Relaxed structures from a DFT study of the aqueous equilibrium [Zr(OH)2(H2O)6]²⁺ + C6H8O7 ⇌ [Zr(C6H6O7)(H2O)5]²⁺ + 3 H2O; ligand, in any protonation state: citrate

They can include metastable forms and fragments. Learned potentials proposed many of the starting structures.

A dissolved species (6 C, 16 H, 12 O and 1 Zr atoms, charge +2, singlet), relaxed in B3LYP-D4 in a continuum of water:
35
pbc="F F F"
Zr -1.038 0.554 0.572
O 0.443 0.281 -0.76
C 1.429 -0.682 -0.509
C 2.565 -0.018 0.296
C 2.08 0.708 1.52
O 0.896 0.941 1.794
O 3.043 1.112 2.312
C 1.977 -1.249 -1.817
C 0.95 -1.957 -2.664
O -0.238 -2.086 -2.403
O 1.482 -2.46 -3.773
C 0.805 -1.796 0.377
O -0.276 -1.406 0.982
O 1.322 -2.899 0.514
H 3.339 -0.738 0.599
H 3.061 0.737 -0.339
H 2.799 -1.954 -1.624
H 2.402 -0.431 -2.419
O -1.468 1.907 2.366
O -0.516 2.616 -0.191
O -2.548 -0.622 1.819
O -3.083 1.536 0.173
O -2.044 -0.53 -1.106
H 2.68 1.606 3.076
H 0.791 -2.902 -4.304
H -0.713 2.119 2.941
H -2.225 1.723 2.947
H -1.138 3.358 -0.261
H 0.124 2.684 -0.918
H -2.491 -1.592 1.785
H -3.49 -0.385 1.773
H -3.399 1.544 -0.746
H -3.24 2.43 0.523
H -2.87 -1.018 -0.956
H -1.412 -1.131 -1.58

A dissolved species (6 C, 18 H, 13 O and 1 Zr atoms, charge +2, singlet), relaxed in B3LYP-D4 in a continuum of water:
38
pbc="F F F"
Zr 0.199 1.311 -0.066
O 0.319 -0.732 0.014
C -0.743 -1.571 -0.385
C -0.215 -2.851 -1.062
C 0.794 -2.657 -2.173
O 0.813 -3.335 -3.186
O 1.724 -1.729 -1.97
C -1.634 -1.957 0.836
C -0.785 -2.291 2.036
O -0.232 -3.355 2.228
O -0.682 -1.267 2.901
C -1.637 -0.735 -1.33
O -1.393 0.541 -1.246
O -2.5 -1.232 -2.043
H 0.291 -3.461 -0.296
H -1.057 -3.436 -1.451
H -2.302 -1.125 1.087
H -2.24 -2.834 0.576
O 0.392 2.275 -2.096
O -1.404 2.977 -0.132
O 1.56 0.863 1.745
O -1.106 1.22 1.741
O 1.209 3.272 0.594
O 2.367 1.094 -0.763
H 1.495 -1.233 -1.138
H -0.107 -1.51 3.653
H 0 1.84 -2.871
H 1.187 2.75 -2.39
H -1.442 3.621 0.596
H -1.422 3.492 -0.956
H 1.398 -0.017 2.126
H 1.574 1.489 2.488
H -2.064 1.325 1.611
H -0.98 0.429 2.313
H 2.178 3.309 0.668
H 0.928 4.116 0.204
H 2.961 0.584 -0.187
H 2.553 0.821 -1.677

A dissolved species (6 C, 18 H, 13 O and 1 Zr atoms, charge +2, singlet), relaxed in B3LYP-D4 in a continuum of water:
38
pbc="F F F"
Zr -0.265 -0.681 -1.664
O -0.467 0.502 0.311
C 0.447 0.286 1.396
C 0.84 1.616 2.043
C 1.609 2.573 1.169
O 2.078 3.604 1.859
O 1.805 2.457 -0.032
C -0.196 -0.657 2.437
C -1.572 -0.216 2.872
O -2.342 0.41 2.155
O -1.889 -0.61 4.095
C 1.659 -0.447 0.786
O 1.452 -0.954 -0.383
O 2.704 -0.549 1.421
H 1.443 1.426 2.942
H -0.064 2.145 2.386
H 0.462 -0.77 3.307
H -0.33 -1.656 1.99
O 1.59 -0.997 -3.015
O -1.738 -1.862 -0.423
O 0.147 -2.948 -1.813
O -2.189 0.613 -1.631
O 0.467 1.385 -2.063
O -1.094 -1.014 -3.436
H -1.362 0.667 0.698
H 2.551 4.219 1.265
H -2.808 -0.352 4.306
H 2.44 -0.759 -2.607
H 1.573 -0.576 -3.891
H -2.203 -2.618 -0.819
H -2.377 -1.396 0.143
H 0.836 -3.15 -2.469
H 0.434 -3.376 -0.988
H -2.038 1.57 -1.709
H -2.805 0.381 -2.347
H 0.969 1.788 -1.302
H 0.976 1.556 -2.872
H -0.741 -1.608 -4.115

A dissolved species (6 C, 20 H, 14 O and 1 Zr atoms, charge +2, singlet), relaxed in B3LYP-D4 in a continuum of water:
41
pbc="F F F"
Zr 0.093 1.131 1.045
O 0.036 -0.281 -0.267
C -0.168 -1.51 -0.89
C 1.054 -2.444 -0.638
C 2.308 -1.974 -1.324
O 2.968 -1 -0.978
O 2.653 -2.709 -2.372
C -0.379 -1.306 -2.404
C -1.703 -0.694 -2.773
O -2.234 0.245 -2.192
O -2.258 -1.252 -3.842
C -1.402 -2.249 -0.255
O -1.62 -2.047 0.983
O -2.067 -2.995 -0.992
H 1.244 -2.459 0.443
H 0.812 -3.458 -0.979
H 0.399 -0.615 -2.771
H -0.262 -2.254 -2.94
O 1.298 2.922 0.291
O 2.252 0.522 1.043
O 0.128 -0.693 2.407
O 1.048 1.813 3.037
O -1.06 2.923 2.005
O -1.002 2.071 -0.693
O -2.094 0.565 1.438
H 3.466 -2.351 -2.781
H -3.09 -0.79 -4.065
H 2.039 3.236 0.836
H 0.81 3.714 0.007
H 2.543 -0.059 0.282
H 2.984 1.115 1.27
H -0.476 -1.369 1.974
H -0.182 -0.573 3.319
H 1.677 1.219 3.48
H 0.466 2.166 3.731
H -1.97 3.115 1.726
H -0.604 3.78 2.053
H -1.475 1.389 -1.244
H -1.598 2.829 -0.584
H -2.444 0.737 2.327
H -2.188 -0.411 1.287

A dissolved species with 12 outer waters (6 C, 40 H, 24 O and 1 Zr atoms, charge +2, singlet), relaxed in B3LYP-D4 in a continuum of water:
71
pbc="F F F"
Zr 0.133 -0.215 0.591
O 1.69 -0.45 -0.745
C 2.666 -1.425 -0.495
C 3.789 -0.79 0.347
C 3.28 -0.054 1.559
O 2.078 0.118 1.822
O 4.213 0.417 2.331
C 3.238 -1.961 -1.807
C 2.231 -2.65 -2.697
O 1.044 -2.812 -2.425
O 2.761 -3.086 -3.821
C 2.019 -2.559 0.341
O 0.91 -2.209 0.909
O 2.553 -3.659 0.475
H 4.535 -1.53 0.675
H 4.326 -0.05 -0.269
H 4.056 -2.671 -1.614
H 3.678 -1.129 -2.378
O -0.323 0.799 2.536
O 0.667 1.92 0.071
O -1.401 -1.49 1.64
O -1.885 0.756 0.119
O -0.753 -1.169 -1.222
H 3.834 1.001 3.097
H 2.072 -3.54 -4.408
H 0.197 1.619 2.73
H -1.25 0.96 2.868
H -0.043 2.62 0.029
H 1.224 2.036 -0.738
H -1.399 -2.433 1.417
H -2.354 -1.203 1.739
H -2.032 1.216 -0.754
H -2.24 1.361 0.788
H -1.667 -1.592 -1.216
H -0.116 -1.807 -1.627
O 1.238 3.007 2.72
H 1.359 2.934 1.754
H 0.848 3.882 2.874
O -2.208 2.189 -2.118
H -3.062 2.193 -2.575
H -1.557 1.739 -2.725
O -0.37 0.735 -3.411
H -0.484 0.029 -2.743
H 0.5 1.13 -3.187
O -3.919 -0.723 2.071
H -3.648 0.042 2.637
H -4.303 -0.32 1.276
O 1.077 -4.316 -5.419
H 0.193 -4.399 -5.024
H 0.933 -3.823 -6.243
O -1.234 3.788 -0.153
H -0.922 4.677 -0.382
H -1.642 3.417 -0.972
O 3.338 1.992 4.144
H 2.564 2.421 3.703
H 2.975 1.533 4.918
O -4.135 -3.375 1.023
H -3.565 -4.032 1.452
H -4.116 -2.599 1.617
O -2.796 1.376 3.371
H -2.968 2.214 2.86
H -2.909 1.593 4.308
O -3.102 -2.335 -1.312
H -3.454 -2.719 -0.47
H -3.799 -1.741 -1.629
O -3.146 3.551 1.834
H -2.465 3.673 1.129
H -3.995 3.543 1.367
O 2.019 1.662 -2.258
H 2.106 0.781 -1.799
H 2.912 1.941 -2.506

A dissolved species with 12 outer waters (6 C, 40 H, 24 O and 1 Zr atoms, charge +2, singlet), relaxed in B3LYP-D4 in a continuum of water:
71
pbc="F F F"
Zr -0.058 1.074 0.126
O 1.225 0.531 -1.404
C 2.202 -0.446 -1.172
C 3.459 0.243 -0.602
C 3.177 1.112 0.599
O 2.041 1.47 0.959
O 4.234 1.485 1.252
C 2.533 -1.201 -2.46
C 1.421 -2.106 -2.939
O 0.261 -2.056 -2.52
O 1.811 -2.969 -3.844
C 1.667 -1.416 -0.094
O 0.738 -0.9 0.638
O 2.118 -2.553 0.064
H 4.245 -0.478 -0.334
H 3.881 0.905 -1.377
H 3.44 -1.81 -2.342
H 2.744 -0.472 -3.259
O -0.198 2.469 1.922
O 0.409 3.046 -0.827
O -1.384 0.044 1.595
O -2.058 2.106 -0.087
O -1.271 -0.121 -1.311
H 4.002 2.062 2.087
H 1.069 -3.61 -4.132
H 0.39 2.23 2.694
H -1.106 2.514 2.296
H -0.273 3.757 -0.884
H 0.915 3.037 -1.685
H -1.715 -0.876 1.388
H -2.08 0.564 2.056
H -2.857 1.563 -0.302
H -2.164 3.024 -0.428
H -2.231 -0.296 -1.178
H -0.803 -0.871 -1.745
O -3.866 0.19 -0.631
H -4.213 -0.209 0.209
H -4.62 0.268 -1.234
O 3.718 2.8 3.368
H 3.576 3.745 3.202
H 2.839 2.445 3.664
O 0.055 -4.769 -4.51
H -0.565 -4.509 -5.209
H -0.486 -4.826 -3.688
O -0.183 -4.148 0.697
H 0.648 -3.639 0.588
H -0.443 -4.384 -0.22
O -2.25 -2.395 0.991
H -1.485 -3.03 0.974
H -2.531 -2.335 0.064
O 1.323 1.684 3.981
H 1.352 0.7 3.827
H 0.936 1.81 4.86
O -1.777 4.666 -0.919
H -2.086 4.999 -1.776
H -1.915 5.392 -0.288
O -1.071 -4.42 -1.997
H -0.727 -3.516 -2.18
H -2.036 -4.327 -1.967
O -4.594 -0.951 1.745
H -4.366 -0.311 2.437
H -3.861 -1.598 1.757
O 1.823 2.548 -3.034
H 1.29 2.538 -3.844
H 1.675 1.663 -2.607
O 1.418 -0.941 3.358
H 0.815 -1.501 3.869
H 1.099 -1.001 2.431
O -2.777 1.969 2.919
H -2.944 1.926 3.874
H -3.555 2.407 2.54
